Relaxed structures: Pm-3n Nb3Ge(110) on Fm-3m Au(111)

2 cells of Nb3Ge(110) on 10 of Au(111), with [001] along [1-21]; the film is strained by +0.1% and −1.9% in the plane and +0.8% along its normal. The learned potential PET-MAD placed the film on the substrate, for up to three pairs of terminations. DFT then relaxed up to 6 Å on each side of the interface, with the rest of the substrate held and the rest of the film rigid, and the same atoms of each slab alone.

The interface (50 Au, 16 Ge and 48 Nb atoms), relaxed in r2SCAN+rVV10:
114
Lattice="0 5.0357 0 -14.5368 0 0 0 0 38.4" pbc="T T F"
Au -14.535 1.676 6.698
Au -11.628 1.676 6.698
Au -8.721 1.676 6.698
Au -5.813 1.676 6.698
Au -2.906 1.676 6.698
Au -13.082 4.194 6.698
Au -10.174 4.194 6.698
Au -7.267 4.194 6.698
Au -4.36 4.194 6.698
Au -1.452 4.194 6.698
Au -13.083 2.514 9.126
Au -10.176 2.514 9.126
Au -7.268 2.514 9.126
Au -4.361 2.514 9.126
Au -1.454 2.514 9.126
Au -11.629 5.032 9.126
Au -8.722 5.032 9.126
Au -5.814 5.032 9.126
Au -2.907 5.032 9.126
Au 0 5.032 9.126
Au -13.083 0.839 11.497
Au -10.176 0.839 11.497
Au -7.268 0.839 11.497
Au -4.361 0.839 11.497
Au -1.454 0.839 11.497
Au -11.629 3.357 11.497
Au -8.722 3.357 11.497
Au -5.815 3.357 11.497
Au -2.907 3.357 11.497
Au 0 3.357 11.497
Au -2.82 1.628 13.8
Au -5.913 1.692 13.793
Au -13.165 4.147 13.8
Au -10.074 4.21 13.792
Au -14.476 1.628 13.945
Au -8.758 1.757 13.902
Au -1.51 4.145 13.947
Au -7.229 4.275 13.902
Au -11.618 1.712 13.957
Au -4.368 4.231 13.956
Au -4.399 2.143 15.93
Au -11.584 4.657 15.931
Au -8.723 0.487 16.33
Au -1.492 0.852 16.255
Au -7.256 3.005 16.33
Au -14.487 3.369 16.255
Au -6.102 0.502 17.302
Au -13.453 0.908 17.341
Au -9.877 3.019 17.301
Au -2.526 3.426 17.34
Nb -3.308 0.842 18.305
Nb -12.672 3.359 18.306
Nb -10.562 0.579 18.361
Nb -5.418 3.097 18.362
Nb -7.983 1.896 19.148
Nb -7.996 4.414 19.149
Nb -0.739 2.009 19.193
Nb -0.705 4.527 19.194
Nb -10.775 3.204 20.05
Nb -12.466 0.706 20.053
Nb -5.204 0.686 20.05
Nb -3.513 3.224 20.053
Ge -9.786 0.674 21.034
Ge -2.534 0.717 21.023
Ge -13.445 3.235 21.021
Ge -6.193 3.192 21.033
Nb -14.371 0.719 21.869
Nb -7.096 0.674 21.872
Nb -8.884 3.192 21.872
Nb -1.609 3.237 21.869
Nb -11.622 1.954 22.799
Nb -4.354 1.955 22.812
Nb -11.625 4.473 22.812
Nb -4.358 4.472 22.8
Nb -8.898 0.694 23.713
Nb -1.629 0.694 23.713
Nb -14.35 3.212 23.707
Nb -7.082 3.212 23.707
Ge -13.442 0.695 24.63
Ge -6.173 0.695 24.63
Ge -9.807 3.212 24.63
Ge -2.538 3.212 24.63
Nb -12.533 3.214 25.55
Nb -5.264 3.214 25.55
Nb -10.719 0.694 25.551
Nb -3.45 0.694 25.551
Nb -7.99 1.957 26.459
Nb -0.721 1.957 26.459
Nb -7.989 4.475 26.459
Nb -0.721 4.475 26.459
Nb -12.526 0.697 27.386
Nb -5.257 0.697 27.386
Nb -10.722 3.215 27.383
Nb -3.454 3.215 27.383
Ge -9.828 0.697 28.267
Ge -2.559 0.697 28.267
Ge -13.423 3.216 28.268
Ge -6.155 3.216 28.268
Nb -14.45 0.698 29.187
Nb -7.182 0.698 29.187
Nb -8.799 3.215 29.186
Nb -1.53 3.215 29.186
Nb -11.625 1.96 30.119
Nb -4.357 1.96 30.119
Nb -11.622 4.478 30.12
Nb -4.353 4.478 30.12
Nb -9.017 0.703 31.075
Nb -1.748 0.703 31.075
Nb -14.228 3.218 31.075
Nb -6.959 3.218 31.075
Ge -13.513 0.7 31.696
Ge -6.244 0.7 31.696
Ge -9.743 3.222 31.696
Ge -2.475 3.222 31.696

The strained slab of Pm-3n Nb3Ge(110) alone (16 Ge and 48 Nb atoms), relaxed in r2SCAN+rVV10:
64
Lattice="0 5.0357 0 -14.5368 0 0 0 0 26.88" pbc="T T F"
Nb -10.487 0.696 6.781
Nb -3.219 0.696 6.781
Nb -12.758 3.214 6.781
Nb -5.489 3.214 6.781
Nb -7.985 1.955 7.712
Nb -0.717 1.955 7.711
Nb -7.992 4.473 7.713
Nb -0.723 4.473 7.714
Nb -12.485 0.696 8.309
Nb -5.216 0.696 8.309
Nb -10.759 3.213 8.309
Nb -3.491 3.213 8.309
Ge -9.829 0.696 9.447
Ge -2.56 0.696 9.447
Ge -13.416 3.213 9.446
Ge -6.148 3.214 9.446
Nb -14.36 0.696 10.301
Nb -7.091 0.696 10.301
Nb -8.886 3.213 10.301
Nb -1.617 3.213 10.301
Nb -11.623 1.955 11.206
Nb -4.354 1.955 11.206
Nb -11.622 4.473 11.206
Nb -4.353 4.473 11.206
Nb -8.896 0.695 12.115
Nb -1.627 0.695 12.115
Nb -14.348 3.214 12.109
Nb -7.08 3.214 12.109
Ge -13.44 0.696 13.032
Ge -6.172 0.696 13.032
Ge -9.805 3.213 13.032
Ge -2.536 3.213 13.032
Nb -10.717 0.695 13.954
Nb -3.449 0.695 13.954
Nb -12.531 3.216 13.952
Nb -5.263 3.216 13.952
Nb -7.988 1.959 14.862
Nb -0.72 1.959 14.862
Nb -7.987 4.476 14.861
Nb -0.719 4.476 14.861
Nb -12.524 0.699 15.789
Nb -5.256 0.699 15.789
Nb -10.72 3.216 15.786
Nb -3.452 3.216 15.786
Ge -9.826 0.699 16.67
Ge -2.558 0.699 16.67
Ge -13.421 3.217 16.671
Ge -6.153 3.217 16.671
Nb -14.449 0.699 17.589
Nb -7.18 0.699 17.589
Nb -8.797 3.217 17.589
Nb -1.528 3.217 17.589
Nb -11.624 1.961 18.522
Nb -4.355 1.961 18.522
Nb -11.62 4.479 18.522
Nb -4.351 4.479 18.522
Nb -9.015 0.705 19.478
Nb -1.746 0.705 19.478
Nb -14.226 3.219 19.477
Nb -6.957 3.219 19.477
Ge -13.511 0.701 20.099
Ge -6.242 0.701 20.099
Ge -9.742 3.223 20.099
Ge -2.473 3.223 20.099

The interface (50 Au, 16 Ge and 48 Nb atoms), relaxed in r2SCAN+rVV10:
114
Lattice="0 5.0357 0 -14.5368 0 0 0 0 38.4" pbc="T T F"
Au -14.535 1.676 6.555
Au -11.628 1.676 6.555
Au -8.721 1.676 6.555
Au -5.813 1.676 6.555
Au -2.906 1.676 6.555
Au -13.082 4.194 6.555
Au -10.174 4.194 6.555
Au -7.267 4.194 6.555
Au -4.36 4.194 6.555
Au -1.452 4.194 6.555
Au -13.083 2.514 8.983
Au -10.176 2.514 8.983
Au -7.268 2.514 8.983
Au -4.361 2.514 8.983
Au -1.454 2.514 8.983
Au -11.629 5.032 8.983
Au -8.722 5.032 8.983
Au -5.814 5.032 8.983
Au -2.907 5.032 8.983
Au 0 5.032 8.983
Au -13.083 0.839 11.354
Au -10.176 0.839 11.354
Au -7.268 0.839 11.354
Au -4.361 0.839 11.354
Au -1.454 0.839 11.354
Au -11.629 3.357 11.354
Au -8.722 3.357 11.354
Au -5.815 3.357 11.354
Au -2.907 3.357 11.354
Au 0 3.357 11.354
Au -11.687 1.684 13.647
Au -2.83 1.696 13.643
Au -10.094 4.207 13.626
Au -4.431 4.25 13.627
Au -8.685 1.702 13.718
Au -14.514 1.644 13.778
Au -5.876 1.716 13.814
Au -13.12 4.147 13.807
Au -1.39 4.158 13.83
Au -7.256 4.247 13.883
Au -3.086 0.068 15.897
Au -10.356 2.509 15.897
Au -4.195 2.619 15.877
Au -11.432 5 15.874
Au -8.091 0.871 16.3
Au -0.852 1.66 16.386
Au -14.159 4.121 16.499
Au -6.885 3.445 16.585
Au -5.599 1.03 17.539
Au -12.871 1.496 17.532
Ge -2.073 3.74 17.775
Ge -9.323 3.833 17.769
Nb -10.009 1.279 18.391
Nb -2.768 1.254 18.425
Nb -4.804 3.611 18.442
Nb -12.079 3.953 18.409
Nb -0.193 0.038 19.341
Nb -7.46 2.495 19.364
Nb -0.196 2.559 19.351
Nb -7.453 5.012 19.36
Nb -11.912 1.277 20.218
Nb -4.649 1.258 20.238
Nb -10.255 3.771 20.267
Nb -2.983 3.799 20.286
Ge -9.272 1.256 21.177
Ge -2.001 1.28 21.182
Ge -12.918 3.806 21.178
Ge -5.652 3.766 21.192
Nb -6.559 1.248 22.032
Nb -13.823 1.287 22.024
Nb -8.333 3.775 22.044
Nb -1.057 3.797 22.044
Nb -11.102 0.018 22.977
Nb -3.832 0.011 22.988
Nb -11.102 2.526 22.977
Nb -3.833 2.52 22.986
Nb -8.382 1.268 23.89
Nb -1.114 1.268 23.89
Nb -13.834 3.786 23.884
Nb -6.566 3.786 23.884
Ge -12.926 1.269 24.806
Ge -5.658 1.269 24.806
Ge -9.291 3.786 24.807
Ge -2.023 3.786 24.807
Nb -10.203 1.268 25.728
Nb -2.935 1.268 25.728
Nb -12.017 3.788 25.727
Nb -4.749 3.788 25.727
Nb -7.477 0.012 26.615
Nb -0.209 0.012 26.615
Nb -7.474 2.529 26.614
Nb -0.206 2.529 26.614
Nb -11.995 1.269 27.559
Nb -4.726 1.269 27.559
Nb -10.176 3.789 27.575
Nb -2.908 3.789 27.575
Ge -9.302 1.272 28.394
Ge -2.033 1.272 28.394
Ge -12.929 3.788 28.402
Ge -5.66 3.788 28.402
Nb -13.926 1.272 29.331
Nb -6.658 1.272 29.331
Nb -8.31 3.79 29.5
Nb -1.041 3.79 29.5
Nb -11.123 0.026 30.224
Nb -3.855 0.026 30.224
Nb -11.132 2.524 30.222
Nb -3.864 2.524 30.222
Nb -8.445 1.279 31.091
Nb -1.176 1.279 31.091
Nb -13.594 3.791 31.17
Nb -6.326 3.791 31.17
Ge -13.009 1.274 31.851
Ge -5.741 1.274 31.851

The strained slab of Pm-3n Nb3Ge(110) alone (16 Ge and 48 Nb atoms), relaxed in r2SCAN+rVV10:
64
Lattice="0 5.0357 0 -14.5368 0 0 0 0 28" pbc="T T F"
Ge -9.267 3.802 6.914
Ge -1.998 3.8 6.914
Nb -9.873 1.284 7.612
Nb -2.605 1.282 7.612
Nb -12.008 3.804 7.702
Nb -4.74 3.799 7.702
Nb -7.441 0.029 8.596
Nb -0.174 0.028 8.598
Nb -7.44 2.536 8.595
Nb -0.171 2.535 8.594
Nb -11.91 1.282 9.293
Nb -4.641 1.282 9.293
Nb -10.243 3.8 9.444
Nb -2.975 3.799 9.443
Ge -9.275 1.282 10.376
Ge -2.006 1.282 10.376
Ge -12.892 3.8 10.395
Ge -5.624 3.8 10.395
Nb -13.807 1.282 11.231
Nb -6.539 1.282 11.23
Nb -8.326 3.8 11.257
Nb -1.058 3.799 11.257
Nb -11.08 0.028 12.167
Nb -3.812 0.028 12.167
Nb -11.08 2.535 12.168
Nb -3.811 2.535 12.168
Nb -8.356 1.281 13.082
Nb -1.088 1.281 13.082
Nb -13.809 3.799 13.076
Nb -6.54 3.799 13.076
Ge -12.9 1.282 13.999
Ge -5.632 1.282 13.999
Ge -9.265 3.799 13.999
Ge -1.997 3.799 13.999
Nb -10.177 1.281 14.921
Nb -2.909 1.281 14.921
Nb -11.991 3.801 14.92
Nb -4.723 3.801 14.92
Nb -7.452 0.025 15.808
Nb -0.183 0.025 15.808
Nb -7.449 2.543 15.807
Nb -0.18 2.543 15.807
Nb -11.969 1.282 16.752
Nb -4.701 1.282 16.752
Nb -10.15 3.802 16.768
Nb -2.882 3.802 16.768
Ge -9.276 1.285 17.587
Ge -2.007 1.285 17.587
Ge -12.903 3.801 17.595
Ge -5.634 3.801 17.595
Nb -13.9 1.285 18.523
Nb -6.632 1.285 18.523
Nb -8.284 3.804 18.693
Nb -1.015 3.804 18.693
Nb -11.097 0.04 19.417
Nb -3.829 0.04 19.417
Nb -11.107 2.538 19.415
Nb -3.838 2.538 19.415
Nb -8.419 1.292 20.284
Nb -1.151 1.292 20.284
Nb -13.569 3.804 20.363
Nb -6.3 3.804 20.363
Ge -12.983 1.287 21.044
Ge -5.715 1.287 21.044

The interface (50 Au, 16 Ge and 48 Nb atoms), relaxed in r2SCAN+rVV10:
114
Lattice="0 5.0357 0 -14.5368 0 0 0 0 38.4" pbc="T T F"
Au -14.535 1.676 6.792
Au -11.628 1.676 6.792
Au -8.721 1.676 6.792
Au -5.813 1.676 6.792
Au -2.906 1.676 6.792
Au -13.082 4.194 6.792
Au -10.174 4.194 6.792
Au -7.267 4.194 6.792
Au -4.36 4.194 6.792
Au -1.452 4.194 6.792
Au -13.083 2.514 9.22
Au -10.176 2.514 9.22
Au -7.268 2.514 9.22
Au -4.361 2.514 9.22
Au -1.454 2.514 9.22
Au -11.629 5.032 9.22
Au -8.722 5.032 9.22
Au -5.814 5.032 9.22
Au -2.907 5.032 9.22
Au 0 5.032 9.22
Au -13.083 0.839 11.591
Au -10.176 0.839 11.591
Au -7.268 0.839 11.591
Au -4.361 0.839 11.591
Au -1.454 0.839 11.591
Au -11.629 3.357 11.591
Au -8.722 3.357 11.591
Au -5.815 3.357 11.591
Au -2.907 3.357 11.591
Au 0 3.357 11.591
Au -8.73 1.615 13.912
Au -14.527 1.727 13.925
Au -7.26 4.131 13.908
Au -1.463 4.247 13.927
Au -11.645 1.656 13.971
Au -5.764 1.658 13.991
Au -2.929 1.73 13.983
Au -10.227 4.172 13.993
Au -4.34 4.174 13.972
Au -13.062 4.251 13.981
Au -0.051 0.074 16.266
Au -2.992 0.19 16.304
Au -10.218 2.341 16.278
Au -7.317 2.416 16.266
Au -1.4 2.59 16.259
Au -13.003 2.7 16.288
Au -8.671 4.934 16.258
Au -5.778 4.867 16.264
Au -4.381 2.545 17.08
Au -11.589 5.029 17.079
Ge -13.536 1.203 18.327
Ge -6.278 1.268 18.342
Ge -2.408 3.72 18.331
Ge -9.666 3.786 18.345
Nb -1.767 1.194 18.806
Nb -9.04 1.277 18.82
Nb -14.177 3.714 18.806
Nb -6.903 3.794 18.819
Nb -11.607 2.494 19.79
Nb -4.337 5.011 19.789
Nb -4.337 2.493 19.978
Nb -11.61 5.011 19.978
Nb -14.43 1.218 20.771
Nb -7.163 1.253 20.781
Nb -1.514 3.735 20.773
Nb -8.781 3.771 20.783
Ge -9.787 1.247 21.691
Ge -2.515 1.222 21.689
Ge -13.429 3.741 21.69
Ge -6.158 3.764 21.692
Nb -12.497 1.236 22.556
Nb -5.225 1.233 22.558
Nb -10.721 3.75 22.558
Nb -3.449 3.755 22.556
Nb -7.972 2.495 23.499
Nb -0.704 2.495 23.499
Nb -7.973 5.013 23.5
Nb -0.704 5.013 23.5
Nb -10.699 1.232 24.406
Nb -3.43 1.232 24.406
Nb -12.515 3.75 24.412
Nb -5.246 3.75 24.412
Ge -13.424 1.232 25.329
Ge -6.155 1.232 25.329
Ge -9.79 3.751 25.329
Ge -2.522 3.751 25.329
Nb -8.881 1.234 26.249
Nb -1.613 1.234 26.249
Nb -14.336 3.75 26.25
Nb -7.067 3.75 26.25
Nb -11.608 2.493 27.143
Nb -4.34 2.493 27.143
Nb -11.606 5.011 27.142
Nb -4.337 5.011 27.142
Nb -14.319 1.234 28.096
Nb -7.05 1.234 28.096
Nb -8.894 3.752 28.101
Nb -1.625 3.752 28.101
Ge -9.799 1.233 28.887
Ge -2.53 1.233 28.887
Ge -13.417 3.752 28.886
Ge -6.149 3.752 28.886
Nb -12.446 1.237 29.994
Nb -5.177 1.237 29.994
Nb -10.769 3.753 29.995
Nb -3.5 3.753 29.995
Nb -7.97 2.497 30.669
Nb -0.702 2.497 30.669
Nb -7.974 5.018 30.667
Nb -0.706 5.018 30.667
Nb -10.545 1.233 31.583
Nb -3.277 1.233 31.583
Nb -12.666 3.756 31.582
Nb -5.398 3.756 31.582

The strained slab of Pm-3n Nb3Ge(110) alone (16 Ge and 48 Nb atoms), relaxed in r2SCAN+rVV10:
64
Lattice="0 5.0357 0 -14.5368 0 0 0 0 26.88" pbc="T T F"
Ge -13.571 1.238 6.799
Ge -6.302 1.238 6.799
Ge -9.645 3.756 6.799
Ge -2.377 3.757 6.799
Nb -9.005 1.238 7.408
Nb -1.737 1.239 7.408
Nb -14.211 3.756 7.407
Nb -6.943 3.756 7.407
Nb -11.608 2.497 8.301
Nb -4.34 2.497 8.301
Nb -11.608 5.015 8.301
Nb -4.34 5.015 8.301
Nb -14.441 1.238 9.32
Nb -7.173 1.238 9.32
Nb -8.775 3.756 9.32
Nb -1.506 3.756 9.32
Ge -9.811 1.238 10.207
Ge -2.542 1.238 10.207
Ge -13.405 3.756 10.208
Ge -6.136 3.756 10.208
Nb -12.489 1.237 11.082
Nb -5.221 1.237 11.082
Nb -10.727 3.756 11.082
Nb -3.459 3.755 11.082
Nb -7.973 2.497 12.017
Nb -0.705 2.497 12.017
Nb -7.974 5.016 12.018
Nb -0.706 5.016 12.018
Nb -10.7 1.235 12.924
Nb -3.432 1.235 12.924
Nb -12.516 3.752 12.93
Nb -5.248 3.752 12.93
Ge -13.425 1.235 13.847
Ge -6.157 1.235 13.847
Ge -9.792 3.753 13.847
Ge -2.523 3.753 13.847
Nb -8.883 1.237 14.767
Nb -1.614 1.237 14.767
Nb -14.337 3.752 14.768
Nb -7.069 3.752 14.768
Nb -11.609 2.496 15.661
Nb -4.341 2.496 15.661
Nb -11.607 5.014 15.66
Nb -4.339 5.014 15.66
Nb -14.32 1.236 16.614
Nb -7.052 1.236 16.614
Nb -8.895 3.754 16.619
Nb -1.627 3.754 16.619
Ge -9.8 1.235 17.405
Ge -2.532 1.235 17.405
Ge -13.418 3.755 17.404
Ge -6.15 3.755 17.404
Nb -12.447 1.239 18.512
Nb -5.179 1.239 18.512
Nb -10.77 3.755 18.513
Nb -3.502 3.755 18.513
Nb -7.972 2.499 19.187
Nb -0.704 2.499 19.187
Nb -7.975 5.02 19.185
Nb -0.707 5.02 19.185
Nb -10.547 1.236 20.101
Nb -3.278 1.236 20.101
Nb -12.668 3.758 20.101
Nb -5.399 3.758 20.101
